Relaxed structures: R-3m BaGeF6(01-12) on P3121 GaAsO4(01-12)

2 cells of BaGeF6(01-12) on 1 of GaAsO4(01-12), with [01-1-1] along [2-1-10]; the film is strained by +2.4% and −1.9% in the plane and −0.3% along its normal. The learned potential PET-MAD placed the film on the substrate, for up to three pairs of terminations. DFT then relaxed up to 6 Å on each side of the interface, with the rest of the substrate held and the rest of the film rigid, and the same atoms of each slab alone.

The interface (18 As, 12 Ba, 72 F, 18 Ga, 12 Ge and 72 O atoms), relaxed in r2SCAN+rVV10:
204
Lattice="4.9258 0 0 0 14.2574 0 0 0 53.76" pbc="T T F"
O 3.5 9.54 7.33
O 4.348 3.028 7.534
O 1.82 7.431 8.031
O 4.255 0.207 8.075
O 1.969 4.442 8.511
As 2.764 8.754 8.523
As 3.611 4.113 8.647
O 2.089 12.904 8.647
O 4.353 5.613 8.669
Ga 4.755 1.777 8.881
Ga 1.178 6.071 8.997
O 4.473 11.758 8.965
As 3.688 13.233 9.054
Ga 1.285 11.439 9.356
O 1.647 9.729 9.466
O 3.76 8.214 9.83
O 3.791 2.99 9.951
O 1.172 1.303 10.059
O 3.817 13.797 10.648
O 1.324 6.549 10.778
O 1.691 11.88 11.37
O 4.203 4.917 11.521
Ga 3.58 8.741 11.543
As 1.05 1.697 11.719
O 4.439 10.4 11.883
O 1.795 3.166 12.017
As 0.291 6.144 12.039
Ga 2.761 13.332 12.047
O 1.924 9.167 12.227
O 4.407 1.822 12.305
Ga 3.562 3.468 12.414
As 1.092 10.605 12.403
O 1.708 0.421 12.621
O 4.231 7.393 12.607
O 1.287 5.69 13.311
O 3.792 12.87 13.465
O 1.329 11.101 14.007
O 3.75 4.023 14.161
O 1.768 2.32 14.864
O 4.171 9.292 14.851
Ga 1.099 6.245 15.058
As 3.555 13.366 15.069
O 4.292 0.614 15.321
As 2.742 3.58 15.445
O 1.931 7.856 15.392
Ga 0.264 10.709 15.445
O 1.931 13.562 15.497
O 4.292 6.546 15.569
Ga 1.099 0.915 15.831
As 3.555 8.052 15.821
O 1.768 4.84 16.025
O 4.171 12.126 16.039
O 3.75 3.137 16.728
O 1.329 10.317 16.883
O 3.792 8.548 17.424
O 1.287 1.47 17.579
O 1.708 6.739 18.268
O 4.231 14.025 18.282
Ga 3.562 3.692 18.476
As 1.092 10.813 18.486
O 1.829 12.319 18.738
O 4.394 5.303 18.81
As 0.279 1.027 18.862
Ga 2.727 8.156 18.862
O 4.394 11.009 18.915
O 1.829 3.994 18.987
As 1.092 5.499 19.238
Ga 3.562 12.62 19.249
O 4.231 2.288 19.443
O 1.708 9.573 19.456
O 1.287 0.585 20.146
O 3.792 7.764 20.301
O 1.329 5.995 20.842
O 3.75 13.175 20.997
O 4.171 4.187 21.686
O 1.768 11.472 21.7
Ga 1.063 1.165 21.895
As 3.555 8.289 21.89
O 1.915 2.807 21.986
O 4.305 9.771 22.142
Ga 0.227 5.619 22.235
O 4.218 1.446 22.297
O 1.948 8.485 22.346
As 2.736 12.74 22.273
As 3.488 2.932 22.561
Ga 1.096 10.095 22.691
O 1.707 13.966 22.767
O 4.175 7.045 22.86
O 3.705 12.379 23.604
O 1.194 5.097 23.716
O 3.583 3.345 24.226
O 1.246 1.697 24.303
O 1.168 10.616 24.434
O 4.035 9.015 25.232
Ga 2.138 3.006 25.287
As 0.947 5.723 25.265
O 1.673 7.224 25.441
Ga 3.517 12.93 25.383
As 1.029 0.624 25.633
O 4.253 5.912 25.643
O 1.733 13.368 25.569
O 4.308 0.331 25.718
As 0.221 10.21 25.776
Ga 3.404 7.509 25.926
O 1.596 4.49 26.238
O 4.172 11.503 26.287
O 1.739 1.772 26.726
O 1.158 9.705 27.022
F 3.157 7.268 27.769
F 3.038 13.524 27.863
F 4.803 5.332 28.61
F 4.853 0.912 28.754
F 0.194 12.54 28.957
F 0.296 7.843 29.059
Ba 1.483 3.014 29.337
Ge 3.952 6.675 29.401
Ge 3.902 13.772 29.371
Ba 1.578 10.29 29.458
F 2.565 5.547 29.675
F 2.638 0.737 29.947
F 2.886 7.939 30.13
F 2.81 12.522 30.149
F 3.95 3.177 30.748
F 3.991 10.234 30.771
F 4.575 6.348 31.043
F 4.633 13.929 31.02
F 0.871 1.866 31.844
F 0.97 4.295 31.881
F 0.853 8.946 31.894
F 0.894 11.462 31.924
Ge 4.653 3.114 32.433
Ba 2.157 13.801 32.435
Ba 2.143 6.654 32.451
Ge 4.633 10.222 32.453
F 3.447 1.898 32.965
F 3.511 4.373 33.004
F 3.439 8.988 32.998
F 3.459 11.459 33.016
F 4.588 6.667 33.867
F 4.588 13.796 33.867
F 0.419 3.082 34.099
F 0.419 10.211 34.099
F 1.582 0.747 34.942
F 1.57 5.431 34.932
F 1.582 7.875 34.942
F 1.57 12.559 34.932
Ba 2.852 3.093 35.519
Ge 0.389 6.657 35.519
Ba 2.852 10.221 35.519
Ge 0.389 13.785 35.519
F 4.134 0.755 36.105
F 4.117 5.44 36.095
F 4.134 7.883 36.105
F 4.117 12.569 36.095
F 0.359 3.103 36.938
F 0.359 10.231 36.938
F 1.116 6.646 37.17
F 1.116 13.775 37.17
F 2.267 1.866 38.002
F 2.279 4.311 38.013
F 2.267 8.995 38.002
F 2.279 11.44 38.013
Ge 1.085 3.092 38.589
Ba 3.549 6.657 38.589
Ge 1.085 10.221 38.589
Ba 3.549 13.786 38.589
F 4.814 1.876 39.165
F 4.831 4.319 39.175
F 4.814 9.005 39.165
F 4.831 11.448 39.175
F 1.056 6.667 40.008
F 1.056 13.796 40.008
F 1.812 3.082 40.24
F 1.812 10.211 40.24
F 2.964 0.753 41.109
F 2.94 5.408 41.094
F 2.964 7.882 41.109
F 2.94 12.537 41.094
Ge 1.776 6.653 41.648
Ge 1.776 13.781 41.648
Ba 4.228 3.091 41.736
Ba 4.228 10.22 41.736
F 0.614 0.767 42.236
F 0.583 5.43 42.22
F 0.614 7.896 42.236
F 0.583 12.559 42.22
F 1.742 3.109 43.2
F 1.742 10.238 43.2
F 2.462 6.634 43.328
F 2.462 13.763 43.328
F 3.65 1.835 44.165
F 3.675 4.327 44.187
F 3.65 8.964 44.165
F 3.675 11.456 44.187
Ba 4.883 6.652 44.627
Ba 4.883 13.78 44.627
Ge 2.472 3.088 44.868
Ge 2.472 10.217 44.868
F 1.375 1.729 45.328
F 1.397 4.456 45.349
F 1.375 8.858 45.328
F 1.397 11.585 45.349
F 3.288 3.067 46.401
F 3.288 10.196 46.401

The strained slab of R-3m BaGeF6(01-12) alone (12 Ba, 72 F and 12 Ge atoms), relaxed in r2SCAN+rVV10:
96
Lattice="4.9258 0 0 0 14.2574 0 0 0 32" pbc="T T F"
F 3.127 6.672 6.684
F 3.127 13.8 6.683
F 0.111 0.878 7.769
F 0.087 5.287 7.755
F 0.111 8.007 7.769
F 0.087 12.415 7.755
Ge 3.934 6.654 8.221
Ge 3.934 13.783 8.22
Ba 1.52 3.09 8.448
Ba 1.52 10.219 8.448
F 2.751 0.779 8.912
F 2.727 5.417 8.897
F 2.751 7.908 8.912
F 2.727 12.546 8.897
F 3.946 3.106 9.726
F 3.946 10.234 9.726
F 4.655 6.638 9.893
F 4.655 13.767 9.892
F 0.871 1.85 10.823
F 0.896 4.316 10.833
F 0.871 8.978 10.823
F 0.896 11.445 10.833
Ba 2.175 6.656 11.326
Ba 2.175 13.785 11.326
Ge 4.63 3.092 11.406
Ge 4.63 10.221 11.406
F 3.442 1.863 11.944
F 3.442 8.992 11.944
F 3.465 4.338 11.954
F 3.465 11.467 11.954
F 4.593 6.666 12.814
F 4.593 13.795 12.814
F 0.423 3.081 13.046
F 0.423 10.21 13.046
F 1.587 0.746 13.888
F 1.575 5.43 13.878
F 1.587 7.875 13.888
F 1.575 12.559 13.878
Ba 2.857 3.092 14.465
Ge 0.393 6.656 14.465
Ba 2.857 10.221 14.465
Ge 0.393 13.784 14.465
F 4.122 5.44 15.041
F 4.122 12.568 15.041
F 4.139 0.754 15.051
F 4.139 7.883 15.051
F 0.364 3.102 15.884
F 0.364 10.23 15.884
F 1.12 6.646 16.116
F 1.12 13.774 16.116
F 2.272 1.865 16.949
F 2.272 8.994 16.949
F 2.283 4.31 16.959
F 2.283 11.439 16.959
Ge 1.09 3.091 17.535
Ba 3.554 6.656 17.535
Ge 1.09 10.22 17.535
Ba 3.554 13.785 17.535
F 4.819 1.875 18.111
F 4.836 4.318 18.121
F 4.819 9.004 18.111
F 4.836 11.447 18.121
F 1.06 6.666 18.954
F 1.06 13.795 18.954
F 1.817 3.081 19.186
F 1.817 10.21 19.186
F 2.945 5.407 20.04
F 2.945 12.536 20.04
F 2.969 0.753 20.055
F 2.969 7.881 20.055
Ge 1.78 6.652 20.594
Ge 1.78 13.781 20.594
Ba 4.233 3.09 20.683
Ba 4.233 10.219 20.683
F 0.618 0.767 21.182
F 0.587 5.429 21.166
F 0.618 7.895 21.182
F 0.587 12.558 21.166
F 1.746 3.108 22.146
F 1.746 10.237 22.146
F 2.466 6.633 22.275
F 2.466 13.762 22.275
F 3.655 1.835 23.112
F 3.679 4.327 23.133
F 3.655 8.963 23.112
F 3.679 11.455 23.133
Ba 4.888 6.651 23.573
Ba 4.888 13.779 23.573
Ge 2.477 3.087 23.814
Ge 2.477 10.216 23.814
F 1.379 1.728 24.275
F 1.402 4.456 24.295
F 1.379 8.857 24.275
F 1.402 11.584 24.295
F 3.293 3.066 25.347
F 3.293 10.195 25.347
